Relaxed structures from a DFT study of a vacancy of C in SiC (P63mc)

They can include metastable forms and reference structures, such as a clean host or a free molecule. Learned potentials proposed many of the starting structures, and made any amorphous part.

A periodic cell (C199Si200, charge +1, net moment 1 μB), relaxed in DD-r2SCAN (15.1% exact exchange):
399
Lattice="15.3472 0 0 -7.6736 13.291 0 0 0 20.0951" pbc="T T T"
Si 0.006 0.001 0.002
Si 12.281 0.001 0
Si -1.532 2.66 -0.001
Si -3.067 5.318 -0.001
Si 0.002 5.318 -0.002
Si -4.602 7.977 -0.001
Si -1.532 7.976 -0.002
Si 4.606 7.976 -0.002
Si 7.676 7.978 0
Si -6.136 10.638 0.002
Si 3.071 10.634 -0.002
Si 6.141 10.634 0
C 0.012 0.001 1.896
C 3.081 0.007 1.88
C 6.15 0.005 1.875
C 9.216 0.003 1.88
C 12.285 0.001 1.886
C -1.53 2.66 1.885
C 1.537 2.662 1.879
C 4.614 2.666 1.875
C 7.681 2.663 1.88
C 10.748 2.661 1.883
C -3.066 5.319 1.884
C 0.003 5.318 1.885
C 3.071 5.319 1.882
C 6.145 5.322 1.88
C 9.213 5.32 1.883
C -4.601 7.979 1.885
C -1.532 7.977 1.885
C 1.536 7.976 1.884
C 4.606 7.977 1.884
C 7.678 7.981 1.886
C -6.132 10.644 1.896
C -3.066 10.634 1.879
C 0.003 10.634 1.882
C 3.072 10.634 1.884
C 6.143 10.636 1.887
Si 0.004 1.776 2.511
Si 3.078 1.786 2.486
Si 6.148 1.778 2.5
Si 9.215 1.775 2.507
Si 12.282 1.774 2.511
Si -1.532 4.432 2.511
Si 1.538 4.432 2.51
Si 4.61 4.44 2.503
Si 7.679 4.435 2.507
Si 10.747 4.433 2.51
Si -3.067 7.09 2.511
Si 0.002 7.09 2.512
Si 3.071 7.091 2.51
Si 6.143 7.094 2.51
Si 9.212 7.092 2.511
Si -4.6 9.749 2.511
Si -1.532 9.749 2.51
Si 1.538 9.748 2.51
Si 4.607 9.749 2.511
Si 7.678 9.753 2.514
Si -6.119 12.417 2.519
Si -3.054 12.406 2.486
Si 0.011 12.406 2.503
Si 3.076 12.406 2.51
Si 6.146 12.406 2.514
C 0.006 1.773 4.405
C 3.085 1.805 4.38
C 6.147 1.777 4.394
C 9.214 1.774 4.399
C 12.283 1.772 4.403
C -1.533 4.43 4.404
C 1.538 4.426 4.407
C 4.612 4.445 4.393
C 7.678 4.435 4.399
C 10.746 4.432 4.402
C -3.069 7.091 4.404
C 0 7.089 4.405
C 3.07 7.09 4.402
C 6.143 7.097 4.401
C 9.211 7.093 4.403
C 1.535 9.747 4.402
C 4.606 9.748 4.403
C -4.601 9.753 4.405
C -1.537 9.752 4.407
C 7.682 9.76 4.407
C -3.033 12.403 4.381
C 0.016 12.405 4.393
C 3.079 12.405 4.401
C 6.154 12.407 4.407
C -6.092 12.432 4.452
Si 0.01 0.007 5.028
Si 6.167 0.003 5
Si 9.219 0.002 5.017
Si 12.285 0.001 5.022
Si 3.161 0.053 4.961
Si -1.533 2.659 5.022
Si 1.539 2.654 5.018
Si 4.621 2.681 5
Si 7.683 2.664 5.016
Si 10.748 2.66 5.021
Si -3.068 5.318 5.022
Si 0.001 5.315 5.022
Si 3.071 5.319 5.02
Si 6.146 5.326 5.017
Si 9.212 5.32 5.021
Si -4.603 7.976 5.022
Si -1.536 7.977 5.022
Si 1.534 7.975 5.023
Si 4.604 7.976 5.022
Si 7.678 7.981 5.022
Si -6.128 10.639 5.028
Si -3.072 10.639 5.018
Si 0.003 10.634 5.02
Si 3.07 10.633 5.022
Si 6.14 10.634 5.025
C 1.563 2.599 6.909
C 4.601 2.671 6.885
C 7.676 2.66 6.902
C 10.745 2.658 6.907
C 13.814 2.652 6.909
C -3.07 5.317 6.907
C 0.005 5.303 6.908
C 3.065 5.308 6.905
C 6.137 5.317 6.903
C 9.209 5.318 6.907
C -1.544 7.986 6.908
C 1.529 7.972 6.907
C 4.597 7.969 6.907
C 7.668 7.975 6.908
C 10.738 7.98 6.909
C -0.01 10.634 6.905
C 3.061 10.63 6.907
C 6.125 10.625 6.91
C 9.185 10.633 6.911
C -3.107 10.687 6.909
C -1.525 13.283 6.884
C 1.534 13.29 6.903
C 4.601 13.286 6.908
C 7.662 13.272 6.911
Si 4.642 0.908 7.46
Si 7.682 0.894 7.535
Si 10.741 0.888 7.537
Si 13.798 0.886 7.546
Si 0 3.524 7.543
Si 3.068 3.54 7.537
Si 6.15 3.548 7.535
Si 9.212 3.547 7.535
Si 12.277 3.545 7.538
Si -1.539 6.2 7.539
Si 1.533 6.2 7.537
Si 4.6 6.199 7.536
Si 7.674 6.201 7.537
Si 10.743 6.202 7.538
Si 9.201 8.848 7.546
Si -3.087 8.871 7.543
Si -0.003 8.861 7.537
Si 3.063 8.858 7.537
Si 6.129 8.854 7.539
Si -1.539 11.52 7.537
Si 1.529 11.517 7.536
Si 4.593 11.514 7.539
Si 7.647 11.504 7.547
Si 1.48 0.837 7.606
Si -4.674 11.496 7.606
C 4.572 0.868 9.365
C 7.664 0.884 9.419
C 10.736 0.885 9.426
C 13.804 0.882 9.431
C -0.003 3.539 9.427
C 3.061 3.541 9.421
C 6.132 3.537 9.419
C 9.204 3.542 9.424
C 12.275 3.543 9.427
C -1.538 6.201 9.426
C 1.531 6.2 9.425
C 4.599 6.198 9.425
C 7.669 6.198 9.426
C 10.74 6.202 9.427
C -3.076 8.862 9.427
C -0.005 8.859 9.425
C 3.064 8.858 9.426
C 6.132 8.856 9.428
C 9.2 8.856 9.431
C -1.542 11.514 9.421
C 1.528 11.517 9.425
C 4.596 11.516 9.428
C 7.663 11.513 9.433
C 1.517 0.88 9.459
C -4.619 11.507 9.459
Si 4.592 2.654 10.029
Si 7.67 2.656 10.047
Si 10.739 2.657 10.049
Si -0.003 5.316 10.048
Si 3.065 5.316 10.048
Si 6.133 5.313 10.047
Si 9.205 5.314 10.049
Si 12.274 5.315 10.05
Si -1.537 7.973 10.048
Si 1.53 7.973 10.048
Si 4.597 7.971 10.049
Si -0.003 10.629 10.048
Si 3.062 10.629 10.049
Si -1.545 13.284 10.029
Si 1.529 13.288 10.047
Si 1.528 2.665 10.06
Si 13.806 2.656 10.053
Si 7.664 7.968 10.052
Si 10.738 7.971 10.053
Si -3.067 10.625 10.06
Si 6.126 10.625 10.054
Si 9.186 10.62 10.068
Si -4.616 13.284 10.059
Si 4.594 13.287 10.052
Si 7.651 13.279 10.068
C 3.067 -0.001 11.932
C 6.127 0.001 11.915
C 9.202 -0.001 11.928
C 4.599 2.648 11.915
C 1.531 2.657 11.936
C 7.67 2.656 11.927
C 10.74 2.657 11.931
C 13.809 2.656 11.933
C -0.004 5.314 11.931
C 3.065 5.313 11.929
C 6.135 5.312 11.928
C 9.205 5.315 11.931
C 12.275 5.315 11.932
C -1.539 7.973 11.931
C 1.53 7.972 11.931
C 4.599 7.971 11.931
C 7.668 7.971 11.933
C 10.739 7.973 11.933
C -3.073 10.631 11.936
C -0.005 10.631 11.929
C 3.064 10.631 11.931
C 6.132 10.629 11.935
C 9.2 10.629 11.941
C 4.598 13.289 11.933
C 7.666 13.287 11.941
Si -0.006 1.771 12.566
Si 3.066 1.771 12.562
Si 6.135 1.77 12.554
Si 9.205 1.771 12.559
Si 12.273 1.77 12.563
Si -1.538 4.429 12.563
Si 1.531 4.431 12.563
Si 4.6 4.426 12.554
Si 7.671 4.429 12.559
Si 10.74 4.429 12.561
Si -3.073 7.086 12.563
Si -0.004 7.087 12.561
Si 3.065 7.086 12.561
Si 6.134 7.085 12.561
Si 9.204 7.086 12.563
Si -4.608 9.743 12.566
Si -1.537 9.744 12.563
Si 1.53 9.745 12.561
Si 4.597 9.743 12.563
Si 7.665 9.742 12.568
Si -6.145 12.402 12.567
Si -3.072 12.403 12.562
Si -0.006 12.405 12.554
Si 3.063 12.403 12.561
Si 6.13 12.4 12.568
C 3.068 1.772 14.449
C 6.136 1.771 14.443
C 9.207 1.772 14.448
C 4.602 4.427 14.444
C 7.672 4.43 14.448
C 10.741 4.43 14.45
C -0.002 7.088 14.449
C 3.067 7.087 14.449
C 6.136 7.087 14.45
C 1.532 9.746 14.449
C -3.071 12.405 14.449
C -0.004 12.405 14.444
C 3.067 12.404 14.45
C -0.002 1.771 14.452
C 12.276 1.771 14.451
C -1.537 4.429 14.451
C 1.532 4.43 14.45
C -3.072 7.088 14.451
C 9.206 7.088 14.451
C -4.606 9.746 14.452
C -1.537 9.746 14.45
C 4.601 9.745 14.452
C 7.67 9.745 14.454
C -6.141 12.404 14.453
C 6.135 12.403 14.454
Si 3.068 0 15.072
Si 6.138 0 15.069
Si 9.206 0 15.069
Si 12.275 -0.001 15.074
Si 15.344 -0.001 15.074
Si 1.533 2.658 15.072
Si 4.603 2.657 15.069
Si 7.672 2.658 15.068
Si 10.741 2.658 15.071
Si 13.81 2.658 15.073
Si -0.002 5.316 15.072
Si 3.068 5.315 15.069
Si 6.137 5.315 15.069
Si 9.207 5.316 15.071
Si 12.276 5.316 15.072
Si -1.536 7.973 15.072
Si 1.533 7.974 15.071
Si 4.602 7.973 15.072
Si 7.671 7.973 15.074
Si 10.741 7.973 15.073
Si -3.071 10.632 15.072
Si -0.002 10.633 15.069
Si 3.067 10.632 15.072
Si 6.135 10.631 15.075
Si 9.206 10.631 15.074
C 0 0 16.957
C 3.07 0.001 16.955
C 6.14 0.001 16.952
C 9.209 0 16.953
C 12.278 0 16.957
C -1.535 2.658 16.957
C 1.535 2.659 16.955
C 4.605 2.659 16.952
C 7.674 2.659 16.951
C 10.743 2.659 16.955
C -3.069 5.317 16.956
C 0 5.317 16.955
C 3.07 5.317 16.953
C 6.139 5.317 16.953
C 9.208 5.317 16.955
C -4.605 7.975 16.957
C -1.535 7.975 16.955
C 1.535 7.975 16.954
C 4.604 7.975 16.955
C 7.674 7.976 16.957
C -6.139 10.634 16.957
C -3.069 10.633 16.955
C 0 10.634 16.953
C 3.069 10.633 16.955
C 6.139 10.633 16.958
Si 1.535 0.887 17.582
Si 4.606 0.887 17.579
Si 7.676 0.887 17.579
Si 10.744 0.887 17.583
Si 13.813 0.886 17.586
Si 0 3.545 17.582
Si 3.07 3.545 17.58
Si 6.141 3.546 17.579
Si 9.209 3.545 17.581
Si 12.278 3.545 17.584
Si -1.534 6.203 17.584
Si 1.535 6.203 17.582
Si 4.605 6.203 17.582
Si 7.674 6.203 17.583
Si 10.743 6.203 17.584
Si -3.069 8.861 17.582
Si 0 8.861 17.582
Si 3.069 8.861 17.583
Si 6.139 8.861 17.585
Si 9.209 8.862 17.586
Si -4.604 11.519 17.582
Si -1.534 11.52 17.58
Si 1.535 11.52 17.582
Si 4.604 11.519 17.585
Si 7.674 11.519 17.586
C 1.538 0.888 19.474
C 4.609 0.889 19.47
C 7.679 0.889 19.469
C 10.747 0.888 19.473
C 13.818 0.886 19.478
C 0.002 3.546 19.473
C 3.072 3.546 19.471
C 6.144 3.548 19.469
C 9.212 3.547 19.472
C 12.281 3.546 19.474
C -1.533 6.204 19.475
C 1.536 6.204 19.473
C 4.606 6.204 19.473
C 7.677 6.206 19.473
C 10.745 6.205 19.474
C -3.067 8.862 19.473
C 0.002 8.862 19.473
C 3.071 8.862 19.474
C 6.141 8.863 19.475
C 9.211 8.866 19.478
C -4.601 11.521 19.474
C -1.532 11.521 19.471
C 1.537 11.52 19.473
C 4.606 11.52 19.475
C 7.676 11.521 19.478
Si 3.074 0.003 20.086
Si 6.145 0.003 20.085
Si 9.213 0.002 20.09
Si 1.536 2.662 20.088
Si 4.61 2.663 20.085
Si 7.678 2.661 20.089
Si 10.746 2.66 20.092
Si 3.071 5.319 20.091
Si 6.143 5.32 20.09
Si 9.211 5.319 20.092
Si 1.536 7.976 20.093
Si -3.066 10.633 20.088
Si 0.003 10.634 20.091

A periodic cell (C199Si200), relaxed in DD-r2SCAN (15.1% exact exchange):
399
Lattice="15.3472 0 0 -7.6736 13.291 0 0 0 20.0951" pbc="T T T"
Si 6.121 0.001 0.003
Si 1.514 2.635 0.027
Si 13.818 2.629 0.004
Si 4.601 2.657 0.005
Si 7.672 2.659 -0.001
Si -0.004 5.306 0.003
Si 3.061 5.302 0.003
Si 6.138 5.316 -0.001
Si 9.209 5.317 0
Si 12.279 5.309 0.002
Si -1.541 7.972 0
Si 1.526 7.967 -0.001
Si 10.737 7.981 0.002
Si -3.081 10.636 0.003
Si -0.012 10.63 -0.001
Si 9.185 10.653 0.004
Si -4.635 13.286 0.027
Si 7.474 13.176 0.052
C 12.231 0.002 1.845
C 6.117 10.593 1.845
C 3.114 0.034 1.902
C 6.148 0.008 1.887
C 9.201 0 1.878
C -1.456 2.557 1.893
C 1.586 2.681 1.902
C 4.637 2.678 1.889
C 7.691 2.665 1.883
C 10.762 2.656 1.88
C -3.05 5.297 1.886
C 0.009 5.306 1.888
C 3.08 5.321 1.887
C 6.152 5.329 1.883
C 9.22 5.324 1.884
C -4.612 8.002 1.886
C -1.536 7.975 1.884
C 1.53 7.969 1.883
C 4.6 7.97 1.878
C 7.681 7.994 1.88
C -3.074 10.647 1.888
C -0.007 10.632 1.883
C 3.057 10.626 1.874
C -6.188 10.753 1.893
Si 6.143 12.408 2.277
Si 3.119 1.801 2.524
Si 6.16 1.78 2.516
Si 9.223 1.772 2.509
Si 12.3 1.755 2.503
Si -1.5 4.387 2.517
Si 1.551 4.441 2.525
Si 4.621 4.445 2.516
Si 7.686 4.438 2.512
Si 10.753 4.427 2.511
Si -3.066 7.091 2.514
Si -0.003 7.083 2.514
Si 3.07 7.09 2.512
Si 6.145 7.102 2.509
Si 9.21 7.1 2.511
Si -1.541 9.748 2.514
Si 1.527 9.743 2.509
Si 4.59 9.742 2.502
Si -4.625 9.8 2.517
Si 7.669 9.776 2.503
Si -3.053 12.415 2.525
Si 0.001 12.406 2.512
Si 3.058 12.397 2.502
Si 0.17 1.691 2.605
Si -6.125 12.594 2.605
C 6.199 12.44 4.281
C 3.091 1.785 4.416
C 6.154 1.779 4.406
C 9.221 1.775 4.399
C 12.294 1.78 4.391
C -1.522 4.429 4.404
C 1.55 4.443 4.413
C 4.617 4.441 4.406
C 7.684 4.437 4.402
C 10.751 4.433 4.4
C -3.065 7.092 4.402
C 0.004 7.091 4.404
C 3.078 7.098 4.402
C 6.147 7.099 4.399
C 9.214 7.096 4.4
C -4.6 9.759 4.404
C -1.531 9.75 4.404
C 1.539 9.75 4.399
C 4.614 9.76 4.389
C 7.688 9.758 4.391
C -3.052 12.413 4.413
C 0.012 12.408 4.402
C 3.085 12.408 4.389
C 0.032 1.798 4.463
C -6.102 12.421 4.463
Si 0.022 0.014 5.03
Si 6.155 0.007 5.029
Si 9.223 0.003 5.018
Si 12.312 0.004 4.973
Si -1.522 2.665 5.032
Si 4.624 2.67 5.032
Si 7.688 2.664 5.024
Si 10.756 2.66 5.018
Si -3.061 5.318 5.02
Si 0.01 5.32 5.028
Si 3.083 5.328 5.029
Si 6.151 5.327 5.024
Si 9.218 5.323 5.021
Si -4.599 7.982 5.02
Si -1.53 7.978 5.024
Si 1.54 7.979 5.023
Si 4.614 7.987 5.018
Si 7.682 7.986 5.018
Si -6.127 10.642 5.032
Si -3.062 10.641 5.028
Si 0.006 10.636 5.023
Si 3.077 10.638 5.015
Si 6.159 10.662 4.973
Si 3.1 0.016 5.052
Si 1.563 2.678 5.052
C 0.005 0.003 6.913
C 3.086 0.011 6.928
C 6.15 0.006 6.913
C 9.218 0.003 6.902
C 12.297 -0.001 6.875
C -1.529 2.663 6.914
C 1.552 2.668 6.928
C 4.617 2.667 6.916
C 7.684 2.663 6.908
C 10.753 2.661 6.902
C -3.062 5.32 6.906
C 0.007 5.32 6.911
C 3.079 5.324 6.913
C 6.148 5.324 6.908
C 9.216 5.322 6.906
C -4.598 7.981 6.906
C -1.53 7.978 6.908
C 1.54 7.978 6.907
C 4.611 7.983 6.902
C 7.681 7.983 6.902
C -6.133 10.637 6.914
C -3.064 10.638 6.911
C 0.005 10.636 6.907
C 3.075 10.637 6.9
C 6.148 10.651 6.875
Si 1.543 0.892 7.543
Si 4.618 0.895 7.548
Si 7.685 0.891 7.536
Si 10.758 0.886 7.52
Si 13.819 0.889 7.534
Si 0.007 3.548 7.542
Si 9.218 3.548 7.534
Si 12.284 3.548 7.537
Si 3.084 3.553 7.548
Si 6.151 3.552 7.539
Si -1.529 6.206 7.537
Si 1.542 6.207 7.538
Si 4.613 6.211 7.536
Si 7.681 6.21 7.534
Si 10.75 6.207 7.534
Si -3.064 8.865 7.537
Si 0.005 8.864 7.536
Si 3.075 8.866 7.531
Si 6.145 8.874 7.52
Si 9.214 8.866 7.537
Si -4.597 11.524 7.542
Si -1.528 11.524 7.538
Si 1.541 11.522 7.531
Si 4.613 11.525 7.519
Si 7.678 11.524 7.534
C 1.537 0.888 9.432
C 4.61 0.891 9.435
C 7.678 0.889 9.426
C 10.75 0.886 9.415
C 13.814 0.888 9.424
C 0.004 3.546 9.431
C 3.076 3.548 9.435
C 6.144 3.548 9.429
C 9.213 3.547 9.424
C 12.281 3.547 9.427
C -1.532 6.204 9.428
C 1.538 6.204 9.428
C 4.608 6.206 9.426
C 7.677 6.206 9.424
C 10.747 6.205 9.424
C -3.067 8.864 9.428
C 0.002 8.863 9.426
C 3.071 8.863 9.422
C 6.142 8.868 9.415
C 9.212 8.863 9.427
C -4.601 11.522 9.431
C -1.532 11.522 9.428
C 1.537 11.521 9.422
C 4.608 11.522 9.414
C 7.675 11.52 9.424
Si 0.001 0.001 10.047
Si 9.213 0.002 10.042
Si 12.28 0 10.042
Si -1.533 2.659 10.047
Si 7.678 2.661 10.048
Si 10.747 2.658 10.043
Si -3.067 5.319 10.047
Si 6.143 5.32 10.048
Si 9.212 5.319 10.045
Si -4.602 7.977 10.047
Si -1.533 7.976 10.048
Si 1.537 7.977 10.046
Si 4.607 7.979 10.042
Si 7.675 7.979 10.043
Si -6.137 10.635 10.047
Si 0.002 10.635 10.046
Si 3.072 10.635 10.04
Si 6.14 10.636 10.042
Si 3.073 0.003 10.052
Si 6.143 0.002 10.051
Si 1.538 2.661 10.052
Si 4.61 2.662 10.055
Si 0.003 5.318 10.05
Si 3.073 5.32 10.051
Si -3.067 10.636 10.05
C 3.068 0.001 11.936
C 6.137 0 11.935
C 9.206 0 11.927
C 12.275 -0.001 11.926
C 15.345 -0.001 11.931
C -1.536 2.658 11.931
C 1.534 2.657 11.936
C 4.603 2.658 11.938
C 7.673 2.658 11.932
C 10.742 2.657 11.928
C -3.07 5.317 11.931
C 0 5.316 11.935
C 3.068 5.316 11.935
C 6.138 5.317 11.932
C 9.207 5.317 11.929
C -4.605 7.975 11.931
C -1.536 7.975 11.933
C 1.533 7.974 11.93
C 4.603 7.974 11.927
C 7.671 7.975 11.928
C -6.141 10.633 11.931
C -3.071 10.634 11.935
C -0.002 10.633 11.93
C 3.067 10.632 11.924
C 6.136 10.632 11.926
Si -0.002 1.771 12.562
Si 3.067 1.772 12.567
Si 6.138 1.772 12.563
Si 9.207 1.772 12.558
Si 12.275 1.771 12.556
Si -1.537 4.43 12.56
Si 1.533 4.427 12.566
Si 4.603 4.43 12.563
Si 7.673 4.431 12.56
Si 10.742 4.43 12.558
Si -3.072 7.088 12.561
Si -0.002 7.087 12.561
Si 3.067 7.087 12.559
Si 6.137 7.089 12.558
Si 9.206 7.089 12.558
Si -4.606 9.746 12.56
Si -1.537 9.747 12.561
Si 1.532 9.746 12.557
Si 4.6 9.745 12.554
Si 7.671 9.746 12.556
Si -6.141 12.405 12.562
Si -3.074 12.406 12.566
Si -0.003 12.405 12.559
Si 3.066 12.403 12.554
Si 6.135 12.404 12.556
C 9.203 1.77 14.448
C 12.272 1.769 14.446
C -1.54 4.428 14.449
C 7.67 4.429 14.45
C 10.739 4.429 14.448
C 3.062 7.082 14.449
C 6.134 7.086 14.448
C 9.204 7.087 14.448
C -4.609 9.744 14.449
C 1.526 9.742 14.447
C 4.594 9.741 14.442
C 7.667 9.744 14.446
C -0.01 12.402 14.449
C 3.059 12.4 14.442
C 6.13 12.4 14.445
C -0.006 1.768 14.452
C 3.063 1.769 14.459
C 6.134 1.771 14.454
C 1.529 4.421 14.459
C 4.6 4.427 14.454
C -3.075 7.086 14.452
C -0.006 7.084 14.452
C -1.542 9.745 14.452
C -6.147 12.403 14.452
C -3.081 12.405 14.459
Si 3.054 0 15.086
Si 6.129 -0.001 15.075
Si 1.526 2.646 15.086
Si 4.598 2.656 15.077
Si 7.669 2.657 15.071
Si 10.738 2.657 15.068
Si 13.806 2.656 15.068
Si -0.006 5.311 15.075
Si 3.063 5.31 15.075
Si 6.135 5.314 15.071
Si 9.205 5.315 15.07
Si 12.273 5.313 15.073
Si -1.541 7.972 15.073
Si 1.527 7.97 15.07
Si 4.596 7.969 15.066
Si 7.669 7.972 15.068
Si 10.737 7.973 15.073
Si -3.078 10.631 15.075
Si -0.008 10.63 15.07
Si 3.059 10.628 15.064
Si 6.128 10.626 15.061
Si 9.203 10.629 15.068
Si 1.525 13.288 15.066
Si 4.592 13.286 15.061
Si 7.664 13.286 15.07
C 13.804 2.654 16.949
C 4.591 7.963 16.948
C 3.054 10.625 16.948
C 6.12 10.619 16.94
C 9.2 10.629 16.949
C 1.518 13.286 16.948
C 4.582 13.282 16.94
C 3.043 0 16.98
C 1.521 2.636 16.98
C 4.595 2.654 16.961
C 7.667 2.656 16.955
C 10.737 2.657 16.952
C -0.008 5.308 16.959
C 3.059 5.304 16.959
C 6.133 5.313 16.955
C 9.204 5.315 16.955
C 12.272 5.312 16.959
C -1.543 7.97 16.957
C 1.524 7.967 16.954
C 7.669 7.971 16.952
C 10.735 7.973 16.959
C -3.081 10.631 16.959
C -0.012 10.629 16.954
C -1.551 13.289 16.959
C 7.65 13.278 16.953
Si 1.489 0.86 17.631
Si 4.586 0.883 17.594
Si 7.659 0.884 17.582
Si 10.723 0.883 17.571
Si 13.786 0.879 17.563
Si -0.01 3.535 17.592
Si 3.057 3.531 17.594
Si 6.132 3.541 17.585
Si 9.203 3.543 17.583
Si 12.274 3.538 17.587
Si -1.541 6.198 17.587
Si 1.527 6.194 17.586
Si 4.595 6.192 17.582
Si 7.669 6.2 17.583
Si 10.739 6.201 17.587
Si 6.126 8.846 17.571
Si -3.077 8.859 17.587
Si -0.009 8.856 17.583
Si 3.059 8.852 17.579
Si 9.2 8.862 17.587
Si -4.618 11.516 17.592
Si -1.546 11.517 17.586
Si 1.522 11.515 17.579
Si 4.588 11.51 17.569
Si 7.654 11.501 17.563
C 13.746 0.883 19.434
C 7.637 11.464 19.434
C 4.576 0.884 19.484
C 7.653 0.886 19.472
C 10.704 0.887 19.455
C -0.007 3.531 19.483
C 3.053 3.522 19.484
C 6.135 3.543 19.475
C 9.206 3.546 19.473
C 12.282 3.535 19.483
C -1.537 6.198 19.477
C 1.528 6.193 19.476
C 4.594 6.186 19.472
C 7.673 6.201 19.473
C 10.744 6.204 19.479
C 6.12 8.828 19.455
C -3.075 8.862 19.477
C -0.008 8.857 19.474
C 3.058 8.851 19.469
C 9.202 8.87 19.483
C -4.62 11.52 19.483
C -1.547 11.519 19.476
C 1.52 11.515 19.469
C 4.584 11.508 19.459
C 1.438 0.831 19.574
Si 12.225 0 20.062
Si 10.739 2.655 20.091
Si 4.59 7.957 20.089
Si 7.668 7.974 20.091
Si 3.053 10.624 20.086
Si 6.112 10.588 20.062
Si 1.512 13.289 20.089
